Relaxed point defects in Ta5Si3 (I4/mcm)

Each is one defect in a periodic cell, named by the atoms that it adds and removes. Nearby atoms may have rearranged, and its site needn't be the most stable one. Unless it was free, the lattice is the bulk crystal's, which may come from another functional.

Cu in place of one Ta atom (CuSi18Ta29), relaxed in r2SCAN:
48
Lattice="0 9.9573 0 -9.9573 0 0 4.9786 -4.9786 7.6413" pbc="T T T"
Si -1.624 3.355 0.03
Si -8.333 6.602 0.03
Ta -4.979 0 1.274
Si 0 0 1.274
Si -4.979 4.979 1.274
Cu 0 4.979 1.274
Ta -0.775 2.175 2.549
Si 1.624 3.355 2.517
Ta -2.803 4.204 2.549
Ta -7.154 5.753 2.549
Si -1.624 6.602 2.517
Ta 0.775 7.782 2.549
Si -6.612 -1.634 2.559
Ta -2.192 -0.751 2.557
Ta -7.765 0.751 2.557
Si -3.345 1.634 2.559
Ta -5.73 2.786 2.557
Ta -4.228 7.171 2.557
Si 0 0 3.815
Si -4.979 4.979 3.815
Ta 0 4.979 3.776
Ta -4.979 0 3.852
Ta -5.729 -2.791 5.108
Ta -0.751 -2.187 5.08
Si -3.337 -1.641 5.122
Ta 2.187 -0.751 5.108
Ta -2.187 0.751 5.108
Si 3.337 1.641 5.122
Ta 0.751 2.187 5.08
Ta -4.228 2.791 5.108
Si -1.641 3.337 5.066
Ta 2.791 4.228 5.08
Ta -2.791 5.729 5.08
Si 1.641 6.62 5.066
Ta 0 4.979 6.336
Ta -4.979 0 6.412
Si 0 0 6.373
Si -4.979 4.979 6.373
Ta 2.786 -4.228 7.631
Si -1.634 -3.345 7.629
Ta -4.204 -2.803 7.639
Ta 0.751 -2.192 7.631
Ta -2.175 -0.775 7.639
Ta 2.175 0.775 7.639
Ta -0.751 2.192 7.631
Ta 4.204 2.803 7.639
Si 1.634 3.345 7.629
Ta -2.786 4.228 7.631

Cu in place of one Si atom (CuSi17Ta30), relaxed in r2SCAN:
48
Lattice="0 9.9573 0 -9.9573 0 0 4.9786 -4.9786 7.6413" pbc="T T T"
Si -6.626 1.637 0.007
Si -1.637 3.331 0.007
Si -8.321 6.626 0.007
Si -3.331 8.321 0.007
Ta -4.979 0 1.274
Cu 0 0 1.274
Si -4.979 4.979 1.274
Ta 0 4.979 1.274
Si -6.626 -1.637 2.54
Si -3.331 1.637 2.54
Ta -5.724 2.794 2.55
Si 1.637 3.331 2.54
Ta -2.794 4.233 2.55
Ta -7.163 5.724 2.55
Si -1.637 6.626 2.54
Ta -4.233 7.163 2.55
Ta -2.2 -0.757 2.555
Ta -7.757 0.757 2.555
Ta -0.757 2.2 2.555
Ta 0.757 7.757 2.555
Ta -4.979 0 3.818
Si 0 0 3.775
Si -4.979 4.979 3.831
Ta 0 4.979 3.818
Ta -5.73 -2.795 5.093
Ta -0.751 -2.184 5.096
Si -3.338 -1.64 5.094
Ta 2.184 -0.751 5.096
Ta -2.184 0.751 5.096
Si -6.619 1.64 5.094
Ta 0.751 2.184 5.096
Ta -4.227 2.795 5.093
Si -1.64 3.338 5.094
Ta 2.795 4.227 5.093
Ta -2.795 5.73 5.093
Si 1.64 6.619 5.094
Ta -4.979 0 6.371
Si 0 0 6.357
Si -4.979 4.979 6.413
Ta 0 4.979 6.371
Ta 2.779 -4.222 7.634
Ta -4.222 -2.779 7.634
Ta 0.746 -2.185 7.638
Ta -2.185 -0.746 7.638
Ta 2.185 0.746 7.638
Ta -0.746 2.185 7.638
Ta 4.222 2.779 7.634
Ta -2.779 4.222 7.634
